Relaxed point defects in Mo3N2 (R-3m)

Each is one defect in a periodic cell, named by the atoms that it adds and removes. Nearby atoms may have rearranged, and its site needn't be the most stable one. Unless it was free, the lattice is the bulk crystal's, which may come from another functional.

Pr in place of one Mo atom (Mo47N32Pr), relaxed in r2SCAN:
80
Lattice="5.7016 -3.2918 -7.9598 0 6.5836 -7.9598 5.7016 3.2918 7.9598" pbc="T T T"
Mo 5.702 3.292 -13.072
Mo 5.702 1.649 -10.769
Mo 4.279 4.113 -10.769
Mo 7.124 4.113 -10.769
N 5.702 -1.517 -9.537
N 1.537 5.696 -9.537
N 9.867 5.696 -9.537
N 4.267 0.832 -9.431
N 7.136 0.832 -9.431
N 2.854 3.28 -9.431
N 5.702 3.292 -9.414
N 8.549 3.28 -9.431
N 4.288 5.764 -9.431
N 7.115 5.764 -9.431
Mo 4.21 -0.708 -7.96
Mo 2.851 1.646 -7.96
Mo 5.702 1.623 -7.957
Mo 1.492 4 -7.96
Mo 4.256 4.126 -7.957
Mo 7.147 4.126 -7.957
N 5.702 0.009 -6.511
N 4.278 2.47 -6.522
N 7.125 2.47 -6.522
N 2.859 4.933 -6.511
N 5.702 4.935 -6.522
N 8.544 4.933 -6.511
Mo 4.277 -0.803 -5.124
Mo 7.126 -0.803 -5.124
Mo 2.858 1.65 -5.149
Mo 8.546 1.65 -5.149
Mo 5.702 1.667 -5.146
Mo 1.443 4.106 -5.124
Mo 4.295 4.104 -5.146
Mo 7.109 4.104 -5.146
Mo 9.96 4.106 -5.124
Mo 2.867 6.573 -5.124
Mo 5.702 6.576 -5.149
Mo 8.536 6.573 -5.124
Mo 2.867 0.011 -2.836
Mo 5.702 0.008 -2.811
Mo 8.536 0.011 -2.836
Mo 1.443 2.478 -2.836
Mo 4.295 2.479 -2.814
Mo 7.109 2.479 -2.814
Mo 9.96 2.478 -2.836
Mo 2.858 4.934 -2.811
Mo 5.702 4.916 -2.814
Mo 8.546 4.934 -2.811
Mo 4.277 7.387 -2.836
Mo 7.126 7.387 -2.836
N 5.702 1.648 -1.437
N 2.859 1.651 -1.449
N 8.544 1.651 -1.449
N 4.278 4.114 -1.437
N 7.125 4.114 -1.437
N 5.702 6.574 -1.449
Pr 0 0 0
Mo 2.984 0 0
Mo 5.702 0 0
Mo 8.42 0 0
Mo 4.256 2.457 -0.003
Mo 7.147 2.457 -0.003
Mo 1.492 2.584 0
Mo 2.851 4.938 0
Mo 5.702 4.961 -0.003
Mo 4.21 7.292 0
N 4.288 0.82 1.471
N 7.115 0.82 1.471
N 2.854 3.304 1.471
N 5.702 3.292 1.454
N 8.549 3.304 1.471
N 4.267 5.752 1.471
N 7.136 5.752 1.471
N 1.537 0.887 1.577
N 9.867 0.887 1.577
N 5.702 8.101 1.577
Mo 4.279 2.471 2.81
Mo 7.124 2.471 2.81
Mo 5.702 4.934 2.81
Mo 5.702 3.292 5.113

Pr in place of one N atom (Mo48N31Pr), relaxed in r2SCAN:
80
Lattice="5.7016 -3.2918 -7.9598 0 6.5836 -7.9598 5.7016 3.2918 7.9598" pbc="T T T"
Mo 5.72 3.284 -13.094
Mo 5.506 1.189 -11.242
Mo 7.429 4.519 -11.243
Mo 4.125 4.209 -10.969
Pr 6.08 3.08 -9.703
N 5.695 -1.651 -9.418
N 4.281 0.814 -9.386
N 2.869 3.305 -9.422
N 4.283 5.744 -9.406
N 1.422 5.765 -9.392
N 7.14 5.766 -9.39
N 9.982 5.774 -9.414
N 7.139 0.8 -9.318
N 8.581 3.3 -9.325
Mo 7.064 -0.809 -7.967
Mo 1.478 4.121 -7.959
Mo 9.936 4.156 -7.966
Mo 2.869 6.536 -7.958
Mo 5.707 -3.283 -7.942
Mo 4.315 -0.828 -7.933
Mo 2.881 1.668 -7.947
Mo 4.179 4.156 -7.899
Mo 5.724 6.581 -7.948
Mo 8.571 6.56 -7.933
Mo 5.569 1.444 -7.812
Mo 7.241 4.336 -7.812
N 4.252 2.473 -6.459
N 7.138 2.468 -6.516
N 2.863 4.932 -6.519
N 5.687 4.966 -6.47
N 5.65 -0.045 -6.436
N 8.569 5.009 -6.437
Mo 7.13 -0.749 -5.228
Mo 1.474 4.095 -5.185
Mo 9.919 4.081 -5.227
Mo 2.897 6.555 -5.188
Mo 4.235 -0.811 -5.115
Mo 2.832 1.641 -5.128
Mo 5.705 1.667 -5.099
Mo 8.537 1.659 -5.147
Mo 4.3 4.106 -5.097
Mo 7.112 4.108 -5.101
Mo 5.697 6.605 -5.128
Mo 8.527 6.616 -5.114
Mo 2.835 0.039 -2.786
Mo 5.692 0.011 -2.794
Mo 8.603 0.091 -2.785
Mo 1.46 2.423 -2.805
Mo 9.926 2.387 -2.785
Mo 4.281 2.475 -2.799
Mo 7.106 2.486 -2.785
Mo 5.703 4.934 -2.797
Mo 8.54 4.944 -2.792
Mo 2.828 4.954 -2.81
Mo 4.336 7.405 -2.806
Mo 7.087 7.407 -2.789
N 4.27 4.122 -1.494
N 5.684 1.644 -1.441
N 2.865 1.66 -1.378
N 7.127 4.132 -1.429
N 5.7 6.567 -1.38
N 8.516 1.669 -1.344
Mo 4.307 2.522 0.026
Mo 7.04 2.502 0.032
Mo 2.96 4.886 -0.007
Mo 5.672 4.889 0.028
N 1.441 0.822 1.422
N 4.298 0.849 1.434
N 2.873 3.291 1.419
N 8.53 3.295 1.435
N 4.294 5.746 1.424
N 7.118 5.735 1.434
N 5.715 8.223 1.419
N 7.122 0.844 1.452
N 9.974 0.828 1.494
N 5.674 3.309 1.532
Mo 7.116 2.481 2.836
Mo 4.254 2.46 2.865
Mo 5.703 4.965 2.864
Mo 5.717 3.286 5.143
